Relaxed structures from a DFT study of Sc on Si's site in SiC (P63mc)

They can include metastable forms and reference structures, such as a clean host or a free molecule. Learned potentials proposed many of the starting structures, and made any amorphous part.

A periodic cell (C48ScSi47, atomic moments summing to 0.6 μB), relaxed in DD-RSH-CAM:
96
Lattice="0 0 10.0772 9.2335 5.3309 0 0 10.6619 0" pbc="T T T"
Si 1.584 2.678 -0.001
Si 0.012 5.328 0.001
Si 3.082 5.321 0.012
Si 6.078 5.312 0.025
Si 4.603 8.005 0.004
Si 7.683 8.078 0.025
Si 6.163 10.665 0.013
Si 4.628 13.32 0.002
Si 7.705 13.279 0.001
C 1.544 2.665 1.893
C 0.005 5.327 1.889
C 3.083 5.33 1.895
C 6.157 5.329 1.901
C 1.542 7.996 1.891
C 4.617 7.997 1.889
C 7.701 7.997 1.901
C 3.079 10.662 1.891
C 6.158 10.658 1.895
C 4.623 13.325 1.889
C 7.697 13.323 1.893
C 9.229 5.332 2.02
Si 0.01 1.767 2.547
Si 1.542 4.44 2.522
Si 4.613 4.435 2.526
Si 0.004 7.106 2.519
Si 3.076 7.108 2.521
Si 6.153 7.111 2.522
Si 1.53 9.778 2.536
Si 4.614 9.774 2.521
Si 7.698 9.779 2.526
Si 3.08 12.436 2.521
Si 6.157 12.436 2.522
Si 7.706 15.101 2.547
C 0.003 1.79 4.445
C 1.54 4.448 4.413
C 4.612 4.438 4.414
C 0.002 7.107 4.414
C 3.084 7.105 4.411
C 6.159 7.107 4.415
C 1.55 9.767 4.441
C 4.622 9.77 4.412
C 7.697 9.78 4.414
C 3.079 12.438 4.416
C 6.152 12.435 4.413
C 7.683 15.095 4.444
Si 1.544 2.675 5.041
Si 0.004 5.334 5.04
Si 3.078 5.331 5.036
Si 6.147 5.325 5.032
Si 1.547 7.992 5.037
Si 4.619 7.996 5.036
Si 7.698 8.007 5.031
Si 3.086 10.659 5.038
Si 6.156 10.662 5.036
Si 4.616 13.324 5.04
Si 7.69 13.318 5.039
Si 0.001 10.661 5.053
C 1.547 2.681 6.918
C 0.002 5.332 6.929
C 3.076 5.33 6.922
C 6.13 5.323 6.913
C 1.553 7.984 6.913
C 4.616 7.997 6.926
C 7.69 8.023 6.913
C 3.095 10.657 6.915
C 6.156 10.664 6.922
C 4.618 13.326 6.929
C 7.685 13.312 6.917
C 0.002 10.66 6.992
Si 7.647 6.248 7.487
Si 0.009 3.557 7.554
Si 3.086 3.558 7.563
Si 1.544 6.215 7.563
Si 4.603 6.223 7.552
Si 0.003 8.824 7.554
Si 3.076 8.887 7.557
Si 6.148 8.896 7.551
Si 7.695 11.542 7.564
Si 1.59 11.579 7.559
Si 4.624 11.55 7.563
Si 6.16 14.209 7.553
C 7.38 6.409 9.34
C 4.583 6.235 9.448
C 0.011 8.664 9.387
C 6.132 8.903 9.447
C 1.717 11.649 9.392
C 0.015 3.548 9.453
C 3.113 3.575 9.457
C 1.566 6.185 9.456
C 3.075 8.889 9.452
C 4.656 11.548 9.456
C 7.689 11.508 9.457
C 6.176 14.214 9.453
Sc 9.172 5.352 9.953
Si 1.55 7.959 10.074
Si 3.107 10.677 10.074

A periodic cell (C48ScSi47, charge +1, atomic moments summing to 1.3 μB), relaxed in DD-RSH-CAM:
96
Lattice="0 0 10.0772 9.2335 5.3309 0 0 10.6619 0" pbc="T T T"
Si 1.556 2.748 0.038
Si 4.617 2.68 0.013
Si 3.079 5.348 0.022
Si 6.108 5.344 0.02
Si 1.588 7.958 0.035
Si 4.621 8.001 0.011
Si 7.67 8.046 0.021
Si 3.152 10.649 0.04
Si 6.154 10.67 0.022
Si 9.227 10.668 0.012
Si 7.649 13.288 0.031
C 1.538 2.677 1.907
C 4.616 2.676 1.894
C 3.075 5.339 1.9
C 6.151 5.339 1.902
C 1.543 8.002 1.908
C 4.616 8.005 1.895
C 7.693 8.009 1.901
C 3.081 10.668 1.909
C 6.153 10.672 1.9
C 9.231 10.67 1.894
C 7.691 13.333 1.906
C 0.003 0.007 1.972
Si 3.079 1.788 2.528
Si 4.613 4.449 2.53
Si 1.534 4.457 2.534
Si 7.701 4.458 2.535
Si 3.083 7.113 2.534
Si 6.153 7.116 2.528
Si 9.227 7.104 2.537
Si 1.527 9.785 2.542
Si 4.621 9.775 2.535
Si 7.692 9.784 2.531
Si 6.148 12.447 2.533
Si 9.231 12.443 2.529
C 3.075 1.784 4.419
C 4.611 4.447 4.418
C 7.687 4.447 4.439
C 1.536 4.459 4.419
C 3.085 7.113 4.421
C 6.156 7.115 4.42
C 9.232 7.124 4.439
C 1.546 9.777 4.441
C 4.622 9.776 4.42
C 7.694 9.789 4.419
C 6.147 12.445 4.42
C 9.232 12.449 4.421
Si -0.001 0.008 5.048
Si 1.538 2.685 5.03
Si 4.613 2.674 5.042
Si 3.079 5.339 5.039
Si 6.147 5.335 5.036
Si 1.548 7.999 5.033
Si 4.621 8.002 5.044
Si 7.693 8.014 5.035
Si 3.089 10.665 5.031
Si 6.156 10.67 5.04
Si 9.232 10.673 5.042
Si 7.686 13.331 5.033
C 1.54 2.696 6.915
C 4.612 2.672 6.934
C 3.077 5.338 6.927
C 6.136 5.332 6.919
C 1.557 7.989 6.919
C 4.619 8.003 6.935
C 7.69 8.023 6.918
C 3.098 10.662 6.916
C 6.153 10.669 6.927
C 9.232 10.67 6.933
C 7.674 13.32 6.918
C 9.232 5.34 7.01
Si 1.593 0.929 7.495
Si 7.634 6.261 7.54
Si 9.231 14.158 7.511
Si 3.083 3.571 7.556
Si 6.149 3.562 7.557
Si 1.542 6.217 7.557
Si 4.607 6.228 7.563
Si 3.084 8.889 7.557
Si 6.152 8.899 7.563
Si 9.23 8.896 7.556
Si 7.689 11.546 7.557
Si 4.626 11.561 7.556
C 1.829 1.062 9.363
C 7.483 6.354 9.39
C 0.005 8.581 9.37
C 3.095 3.586 9.454
C 6.156 3.568 9.456
C 1.54 6.203 9.453
C 4.579 6.232 9.458
C 3.08 8.893 9.458
C 6.138 8.92 9.457
C 9.23 8.891 9.458
C 7.681 11.523 9.454
C 4.637 11.572 9.454
Sc 0.026 10.669 9.895
